Relaxed structures from a DFT study of interstitial H near the interface of pseudomorphic Al0.25Ga0.75N on GaN(0001)

They can include metastable forms and reference structures, such as a clean host or a free molecule. Learned potentials proposed many of the starting structures, and made any amorphous part.

A periodic cell (Al20Ga140HN160, net moment 1 μB), relaxed in HSE06:
321
Lattice="12.7344 0 0 0 11.0283 0 0 0 25.7721" pbc="T T T"
N -0.001 1.841 0.706
N 3.184 1.839 0.662
N 6.367 1.842 0.707
N 9.55 1.839 0.662
N 1.59 4.595 0.706
N 4.777 4.595 0.706
N 7.956 4.595 0.706
N 11.144 4.595 0.706
N -0.001 7.354 0.662
N 3.184 7.356 0.706
N 6.367 7.354 0.662
N 9.55 7.356 0.706
N 1.593 10.11 0.706
N 4.773 10.11 0.707
N 7.96 10.11 0.707
N 11.14 10.11 0.706
Ga 1.597 0.923 1.329
Ga 4.77 0.923 1.331
Ga 7.963 0.923 1.331
Ga 11.137 0.923 1.329
Ga -0.001 3.677 1.342
Ga 3.184 3.672 1.329
Ga 6.367 3.678 1.343
Ga 9.55 3.672 1.329
Ga 1.587 6.437 1.329
Ga 4.78 6.437 1.329
Ga 7.953 6.437 1.329
Ga 11.146 6.437 1.329
Ga -0.001 9.187 1.329
Ga 3.183 9.192 1.342
Ga 6.367 9.186 1.33
Ga 9.55 9.192 1.342
N 1.594 0.921 3.286
N 4.773 0.922 3.288
N 7.96 0.922 3.288
N 11.139 0.921 3.286
N -0.001 3.676 3.294
N 3.184 3.675 3.286
N 6.367 3.678 3.296
N 9.549 3.675 3.286
N 1.59 6.436 3.285
N 4.778 6.435 3.286
N 7.955 6.435 3.286
N 11.143 6.436 3.285
N -0.001 9.191 3.286
N 3.183 9.193 3.294
N 6.366 9.19 3.288
N 9.55 9.193 3.294
Ga -0.001 1.836 3.921
Ga 3.183 1.84 3.928
Ga 6.367 1.839 3.925
Ga 9.55 1.84 3.928
Ga 1.593 4.597 3.921
Ga 4.774 4.597 3.925
Ga 7.959 4.597 3.925
Ga 11.14 4.597 3.921
Ga -0.001 7.354 3.924
Ga 3.185 7.354 3.921
Ga 6.367 7.354 3.927
Ga 9.548 7.354 3.921
Ga 1.591 10.111 3.924
Ga 4.776 10.112 3.925
Ga 7.957 10.112 3.925
Ga 11.143 10.111 3.924
N 0 1.833 5.875
N 3.183 1.84 5.883
N 6.367 1.84 5.882
N 9.551 1.84 5.884
N 1.592 4.596 5.876
N 4.774 4.597 5.882
N 7.959 4.597 5.882
N 11.141 4.596 5.876
N 0 7.354 5.878
N 3.188 7.356 5.875
N 6.367 7.354 5.883
N 9.546 7.356 5.875
N 1.591 10.11 5.881
N 4.776 10.112 5.881
N 7.958 10.112 5.881
N 11.142 10.11 5.881
Ga 1.591 0.919 6.517
Ga 4.775 0.921 6.518
Ga 7.958 0.921 6.518
Ga 11.142 0.919 6.517
Ga -0.001 3.673 6.505
Ga 3.182 3.679 6.518
Ga 6.367 3.678 6.518
Ga 9.551 3.679 6.518
Ga 1.595 6.437 6.505
Ga 4.775 6.435 6.517
Ga 7.958 6.435 6.517
Ga 11.138 6.437 6.505
Ga -0.001 9.191 6.518
Ga 3.184 9.192 6.517
Ga 6.367 9.193 6.518
Ga 9.549 9.192 6.517
N 1.593 0.916 8.474
N 4.775 0.922 8.475
N 7.958 0.923 8.475
N 11.14 0.916 8.474
N 0 3.655 8.456
N 3.181 3.679 8.475
N 6.367 3.679 8.477
N 9.552 3.679 8.475
N 1.61 6.445 8.454
N 4.778 6.435 8.473
N 7.955 6.435 8.473
N 11.123 6.445 8.454
N -0.001 9.189 8.475
N 3.186 9.194 8.476
N 6.367 9.193 8.474
N 9.547 9.194 8.476
Ga -0.001 1.83 9.108
Ga 3.182 1.84 9.109
Ga 6.367 1.84 9.112
Ga 9.551 1.84 9.109
Ga 1.586 4.601 9.105
Ga 4.773 4.598 9.111
Ga 7.961 4.598 9.111
Ga 11.148 4.601 9.106
Ga -0.001 7.346 9.103
Ga 3.189 7.356 9.108
Ga 6.367 7.354 9.109
Ga 9.544 7.356 9.108
Ga 1.591 10.108 9.111
Ga 4.777 10.114 9.111
Ga 7.956 10.114 9.111
Ga 11.142 10.108 9.111
H -0.001 5.516 10.017
N 0 1.836 11.068
N 3.187 1.837 11.064
N 6.367 1.836 11.07
N 9.547 1.837 11.064
N 1.61 4.589 11.087
N 4.776 4.598 11.069
N 7.957 4.598 11.069
N 11.123 4.589 11.087
N 0 7.373 11.082
N 3.184 7.352 11.068
N 6.367 7.353 11.064
N 9.549 7.352 11.068
N 1.591 10.116 11.07
N 4.778 10.111 11.069
N 7.955 10.111 11.069
N 11.142 10.116 11.07
Ga 1.595 0.924 11.708
Ga 4.775 0.919 11.708
Ga 7.959 0.919 11.708
Ga 11.138 0.924 11.708
Ga -0.001 3.672 11.704
Ga 3.198 3.667 11.716
Ga 6.367 3.677 11.697
Ga 9.535 3.667 11.716
Ga 1.595 6.439 11.716
Ga 4.777 6.436 11.707
Ga 7.956 6.436 11.708
Ga 11.138 6.439 11.716
Ga -0.001 9.207 11.716
Ga 3.183 9.192 11.696
Ga 6.367 9.188 11.707
Ga 9.55 9.192 11.696
N -0.001 3.677 13.65
N 6.366 3.677 13.645
N 3.183 9.192 13.645
N 9.55 9.192 13.645
N 1.622 0.939 13.669
N 4.745 0.937 13.669
N 7.988 0.937 13.669
N 11.111 0.939 13.669
N 3.187 3.641 13.675
N 9.546 3.641 13.675
N 1.562 6.453 13.673
N 4.805 6.452 13.669
N 7.928 6.452 13.669
N 11.171 6.453 13.673
N -0.001 9.162 13.675
N 6.367 9.156 13.668
Ga -0.001 1.84 14.288
Al 3.184 1.838 14.274
Ga 6.367 1.841 14.286
Al 9.549 1.838 14.274
Ga 1.591 4.595 14.287
Ga 4.778 4.596 14.288
Ga 7.955 4.596 14.288
Ga 11.142 4.595 14.287
Al 0 7.356 14.273
Ga 3.185 7.356 14.288
Al 6.367 7.354 14.272
Ga 9.549 7.356 14.288
Ga 1.595 10.112 14.288
Ga 4.774 10.109 14.286
Ga 7.959 10.109 14.286
Ga 11.139 10.112 14.288
N 3.184 1.839 16.169
N 9.55 1.839 16.169
N -0.001 1.874 16.244
N 6.367 1.874 16.243
N 1.561 4.579 16.243
N 4.806 4.58 16.244
N 7.928 4.579 16.244
N 11.172 4.579 16.243
N 0 7.354 16.168
N 3.184 7.389 16.243
N 6.367 7.354 16.167
N 9.55 7.389 16.243
N 1.622 10.094 16.244
N 4.745 10.093 16.242
N 7.989 10.093 16.242
N 11.111 10.094 16.244
Ga 1.599 0.925 16.847
Ga 4.768 0.924 16.846
Ga 7.965 0.924 16.846
Ga 11.135 0.925 16.847
Al -0.001 3.678 16.842
Ga 3.183 3.669 16.846
Al 6.367 3.677 16.843
Ga 9.55 3.669 16.846
Ga 1.584 6.439 16.846
Ga 4.782 6.439 16.847
Ga 7.951 6.439 16.847
Ga 11.149 6.439 16.846
Ga -0.001 9.184 16.846
Al 3.183 9.192 16.843
Ga 6.367 9.183 16.846
Al 9.55 9.192 16.843
N -0.001 3.678 18.734
N 6.366 3.677 18.735
N 3.183 9.192 18.734
N 9.55 9.192 18.734
N 1.624 0.939 18.804
N 4.742 0.939 18.803
N 7.991 0.939 18.803
N 11.11 0.939 18.803
N 3.183 3.64 18.803
N 9.55 3.64 18.803
N 1.559 6.453 18.802
N 4.807 6.453 18.803
N 7.926 6.453 18.803
N 11.174 6.453 18.802
N -0.001 9.154 18.803
N 6.367 9.154 18.802
Ga -0.001 1.847 19.407
Al 3.183 1.839 19.406
Ga 6.367 1.847 19.407
Al 9.55 1.839 19.406
Ga 1.585 4.593 19.406
Ga 4.782 4.593 19.407
Ga 7.952 4.593 19.407
Ga 11.149 4.593 19.406
Al 0 7.354 19.405
Ga 3.183 7.361 19.407
Al 6.367 7.354 19.406
Ga 9.55 7.361 19.407
Ga 1.598 10.107 19.407
Ga 4.768 10.107 19.407
Ga 7.965 10.107 19.407
Ga 11.135 10.107 19.407
N 3.183 1.839 21.295
N 9.55 1.839 21.295
N 0 7.354 21.295
N 6.367 7.354 21.295
N -0.001 1.877 21.364
N 6.367 1.877 21.364
N 1.559 4.578 21.364
N 4.807 4.578 21.364
N 7.926 4.578 21.364
N 11.174 4.578 21.364
N 3.183 7.391 21.364
N 9.55 7.391 21.364
N 1.623 10.092 21.364
N 4.743 10.092 21.364
N 7.99 10.092 21.364
N 11.11 10.092 21.364
Ga 1.599 0.925 21.967
Ga 4.767 0.925 21.968
Ga 7.966 0.925 21.968
Ga 11.134 0.925 21.967
Al -0.001 3.678 21.968
Ga 3.183 3.669 21.967
Al 6.367 3.677 21.968
Ga 9.55 3.669 21.967
Ga 1.584 6.439 21.967
Ga 4.782 6.439 21.967
Ga 7.951 6.439 21.967
Ga 11.149 6.439 21.967
Ga -0.001 9.183 21.967
Al 3.183 9.192 21.968
Ga 6.367 9.183 21.968
Al 9.55 9.192 21.968
N 1.625 0.94 23.924
N 4.741 0.94 23.924
N 7.992 0.94 23.924
N 11.108 0.94 23.924
N 3.183 3.638 23.924
N 9.55 3.638 23.924
N -0.001 3.677 23.862
N 6.366 3.677 23.862
N 1.557 6.454 23.924
N 4.809 6.454 23.924
N 7.924 6.454 23.924
N 11.176 6.454 23.924
N -0.001 9.152 23.924
N 3.183 9.192 23.861
N 6.366 9.152 23.924
N 9.55 9.192 23.861
Ga -0.001 1.844 24.526
Al 3.183 1.839 24.535
Ga 6.367 1.844 24.526
Al 9.55 1.839 24.535
Ga 1.587 4.594 24.525
Ga 4.779 4.594 24.526
Ga 7.954 4.594 24.526
Ga 11.146 4.594 24.525
Al -0.001 7.354 24.535
Ga 3.183 7.359 24.526
Al 6.367 7.354 24.535
Ga 9.55 7.359 24.526
Ga 1.596 10.108 24.525
Ga 4.771 10.108 24.526
Ga 7.963 10.108 24.526
Ga 11.137 10.108 24.525

A periodic cell (Al20Ga140HN160, charge -1), relaxed in HSE06:
321
Lattice="12.7344 0 0 0 11.0283 0 0 0 25.7721" pbc="T T T"
N -0.001 1.839 0.703
N 3.184 1.839 0.659
N 6.367 1.843 0.707
N 9.549 1.839 0.659
N 1.59 4.595 0.701
N 4.778 4.595 0.703
N 7.955 4.595 0.703
N 11.143 4.595 0.701
N -0.001 7.354 0.656
N 3.185 7.357 0.703
N 6.367 7.355 0.659
N 9.549 7.357 0.703
N 1.593 10.109 0.7
N 4.774 10.111 0.705
N 7.959 10.112 0.705
N 11.14 10.109 0.7
Ga 1.598 0.922 1.332
Ga 4.77 0.925 1.337
Ga 7.963 0.925 1.337
Ga 11.135 0.922 1.332
Ga -0.001 3.676 1.341
Ga 3.184 3.671 1.332
Ga 9.549 3.671 1.332
Ga 1.587 6.438 1.328
Ga 4.781 6.436 1.331
Ga 7.952 6.436 1.331
Ga 11.146 6.438 1.328
Ga -0.001 9.187 1.329
Ga 3.183 9.194 1.344
Ga 6.367 9.187 1.334
Ga 9.55 9.194 1.344
Ga 6.367 3.679 1.35
N 1.597 0.918 3.282
N 4.773 0.924 3.29
N 7.96 0.924 3.29
N 11.136 0.918 3.282
N -0.001 3.673 3.285
N 3.185 3.674 3.282
N 6.367 3.679 3.299
N 9.548 3.674 3.282
N 1.592 6.437 3.276
N 4.78 6.433 3.281
N 7.953 6.433 3.281
N 11.141 6.437 3.276
N -0.001 9.191 3.279
N 3.184 9.196 3.289
N 6.366 9.191 3.287
N 9.549 9.196 3.289
Ga -0.001 1.83 3.919
Ga 3.181 1.842 3.939
Ga 6.367 1.841 3.935
Ga 9.552 1.842 3.939
Ga 1.593 4.596 3.921
Ga 4.771 4.596 3.936
Ga 7.962 4.596 3.936
Ga 11.14 4.596 3.921
Ga -0.001 7.354 3.923
Ga 3.188 7.356 3.917
Ga 6.367 7.354 3.933
Ga 9.545 7.356 3.917
Ga 1.589 10.108 3.933
Ga 4.775 10.114 3.932
Ga 7.958 10.114 3.932
Ga 11.145 10.108 3.933
N 0 1.816 5.859
N 3.179 1.844 5.89
N 6.367 1.844 5.887
N 9.555 1.844 5.89
N 1.591 4.596 5.862
N 4.77 4.596 5.888
N 7.964 4.596 5.888
N 11.143 4.596 5.862
N 0 7.351 5.862
N 3.199 7.362 5.857
N 6.367 7.357 5.883
N 9.534 7.362 5.857
N 1.588 10.101 5.884
N 4.776 10.118 5.884
N 7.957 10.118 5.884
N 11.145 10.101 5.884
Ga 1.588 0.912 6.526
Ga 4.772 0.928 6.529
Ga 7.961 0.928 6.529
Ga 11.145 0.912 6.526
Ga -0.001 3.659 6.496
Ga 3.166 3.687 6.548
Ga 6.367 3.683 6.532
Ga 9.567 3.687 6.548
Ga 1.604 6.441 6.495
Ga 4.774 6.437 6.523
Ga 7.959 6.437 6.523
Ga 11.129 6.441 6.495
Ga -0.001 9.171 6.546
Ga 3.185 9.191 6.523
Ga 6.367 9.197 6.525
Ga 9.548 9.191 6.523
N 0 3.589 8.411
N 1.662 6.474 8.409
N 11.071 6.474 8.409
N 1.597 0.894 8.479
N 4.773 0.934 8.482
N 7.96 0.935 8.482
N 11.136 0.894 8.479
N 3.149 3.696 8.497
N 6.367 3.686 8.486
N 9.584 3.697 8.497
N 4.789 6.436 8.476
N 7.944 6.436 8.476
N -0.001 9.147 8.496
N 3.197 9.203 8.478
N 6.367 9.2 8.48
N 9.536 9.203 8.478
Ga -0.001 1.811 9.101
Ga 6.367 1.849 9.117
Ga 3.168 1.857 9.113
Ga 9.566 1.857 9.113
Ga 4.754 4.597 9.115
Ga 7.98 4.597 9.115
Ga 1.486 4.656 9.149
Ga 11.248 4.656 9.149
Ga -0.001 7.229 9.146
Ga 3.2 7.361 9.101
Ga 6.367 7.356 9.113
Ga 9.534 7.361 9.101
Ga 1.581 10.084 9.116
Ga 4.776 10.125 9.115
Ga 7.957 10.125 9.115
Ga 11.152 10.084 9.116
H -0.001 5.511 9.799
N 0 1.841 11.07
N 3.191 1.834 11.073
N 6.367 1.836 11.079
N 9.542 1.834 11.073
N 1.636 4.574 11.133
N 4.779 4.598 11.078
N 7.954 4.598 11.078
N 11.097 4.574 11.133
N 0 7.403 11.127
N 3.181 7.35 11.07
N 6.367 7.353 11.071
N 9.552 7.35 11.07
N 1.593 10.121 11.08
N 4.779 10.109 11.076
N 7.955 10.109 11.076
N 11.14 10.121 11.08
Ga 1.594 0.93 11.706
Ga 4.774 0.917 11.709
Ga 7.96 0.917 11.709
Ga 11.139 0.93 11.706
Ga -0.001 3.691 11.698
Ga 3.203 3.665 11.726
Ga 6.367 3.68 11.697
Ga 9.53 3.665 11.726
Ga 1.579 6.43 11.709
Ga 4.772 6.435 11.706
Ga 7.961 6.435 11.706
Ga 11.154 6.43 11.709
Ga -0.001 9.214 11.726
Ga 3.179 9.189 11.695
Ga 6.367 9.187 11.708
Ga 9.554 9.189 11.695
N 1.623 0.942 13.676
N 4.746 0.935 13.677
N 7.987 0.935 13.677
N 11.11 0.941 13.676
N 3.195 3.637 13.695
N 9.538 3.637 13.695
N -0.001 3.676 13.66
N 6.366 3.677 13.653
N 1.563 6.454 13.684
N 4.805 6.452 13.675
N 7.928 6.452 13.675
N 11.17 6.454 13.684
N -0.001 9.172 13.695
N 3.183 9.192 13.651
N 6.367 9.155 13.674
N 9.55 9.192 13.651
Ga -0.001 1.843 14.286
Al 3.186 1.837 14.279
Ga 6.367 1.841 14.286
Al 9.548 1.837 14.279
Ga 1.593 4.594 14.281
Ga 4.779 4.596 14.291
Ga 7.954 4.596 14.291
Ga 11.14 4.594 14.281
Al 0 7.358 14.269
Ga 3.182 7.355 14.285
Al 6.367 7.352 14.271
Ga 9.551 7.355 14.285
Ga 1.595 10.115 14.29
Ga 4.773 10.107 14.285
Ga 7.96 10.107 14.285
Ga 11.138 10.115 14.29
N 3.184 1.837 16.177
N 9.549 1.837 16.177
N -0.001 1.873 16.249
N 6.367 1.874 16.248
N 1.562 4.578 16.248
N 11.171 4.578 16.248
N 0 7.355 16.172
N 3.185 7.39 16.248
N 6.367 7.354 16.171
N 9.549 7.39 16.248
N 4.745 10.092 16.247
N 7.988 10.092 16.247
N 4.807 4.58 16.252
N 7.926 4.58 16.252
N 1.624 10.095 16.252
N 11.109 10.094 16.252
Ga 1.598 0.925 16.848
Ga 4.769 0.923 16.846
Ga 7.965 0.923 16.846
Ga 11.135 0.924 16.848
Al -0.001 3.678 16.838
Ga 3.183 3.67 16.844
Al 6.367 3.677 16.845
Ga 9.55 3.67 16.844
Ga 1.584 6.438 16.841
Ga 4.782 6.44 16.846
Ga 7.951 6.439 16.846
Ga 11.149 6.438 16.841
Ga -0.001 9.184 16.842
Al 3.184 9.191 16.842
Ga 6.367 9.182 16.844
Al 9.549 9.191 16.843
N -0.001 3.677 18.735
N 6.366 3.676 18.739
N 3.184 9.192 18.737
N 9.549 9.192 18.737
N 1.624 0.94 18.808
N 4.743 0.938 18.806
N 7.99 0.938 18.806
N 11.11 0.939 18.807
N 3.183 3.64 18.805
N 9.55 3.64 18.805
N 1.559 6.453 18.804
N 4.808 6.454 18.806
N 7.925 6.454 18.806
N 11.174 6.454 18.804
N -0.001 9.155 18.804
N 6.367 9.154 18.805
Ga -0.001 1.848 19.405
Al 3.184 1.84 19.405
Ga 6.367 1.846 19.407
Al 9.55 1.84 19.405
Ga 1.585 4.593 19.403
Ga 4.781 4.593 19.405
Ga 7.952 4.593 19.405
Ga 11.149 4.593 19.403
Al 0 7.353 19.402
Ga 3.183 7.361 19.405
Al 6.367 7.354 19.406
Ga 9.551 7.361 19.405
Ga 1.598 10.107 19.405
Ga 4.768 10.106 19.406
Ga 7.965 10.106 19.406
Ga 11.135 10.107 19.405
N 3.184 1.839 21.295
N 9.55 1.839 21.295
N 0 7.353 21.293
N 6.367 7.354 21.296
N -0.001 1.877 21.364
N 6.367 1.877 21.365
N 1.559 4.577 21.363
N 4.807 4.578 21.364
N 7.926 4.578 21.364
N 11.174 4.578 21.363
N 3.183 7.391 21.364
N 9.55 7.391 21.364
N 1.624 10.092 21.364
N 4.743 10.092 21.365
N 7.99 10.092 21.365
N 11.109 10.092 21.364
Ga 1.599 0.925 21.966
Ga 4.768 0.925 21.968
Ga 7.966 0.925 21.968
Ga 11.134 0.925 21.966
Al -0.001 3.678 21.967
Ga 3.183 3.669 21.966
Al 6.367 3.677 21.968
Ga 9.55 3.669 21.966
Ga 1.584 6.439 21.965
Ga 4.782 6.439 21.967
Ga 7.951 6.439 21.967
Ga 11.149 6.439 21.965
Ga -0.001 9.183 21.965
Al 3.183 9.192 21.968
Ga 6.367 9.183 21.968
Al 9.55 9.192 21.968
N 1.626 0.941 23.921
N 4.741 0.941 23.923
N 7.992 0.941 23.923
N 11.107 0.94 23.921
N 3.183 3.638 23.921
N 9.55 3.638 23.921
N -0.001 3.677 23.859
N 6.366 3.677 23.86
N 1.557 6.454 23.921
N 4.81 6.454 23.922
N 7.924 6.454 23.922
N 11.176 6.455 23.921
N -0.001 9.152 23.92
N 3.184 9.192 23.859
N 6.366 9.152 23.923
N 9.549 9.192 23.859
Ga -0.001 1.844 24.526
Al 3.183 1.839 24.535
Ga 6.367 1.845 24.529
Al 9.55 1.839 24.535
Ga 1.587 4.594 24.525
Ga 4.78 4.594 24.526
Ga 7.954 4.593 24.526
Ga 11.146 4.594 24.525
Al -0.001 7.354 24.533
Ga 3.184 7.359 24.526
Al 6.367 7.354 24.535
Ga 9.55 7.359 24.526
Ga 1.596 10.108 24.524
Ga 4.771 10.109 24.528
Ga 7.962 10.109 24.528
Ga 11.137 10.108 24.524
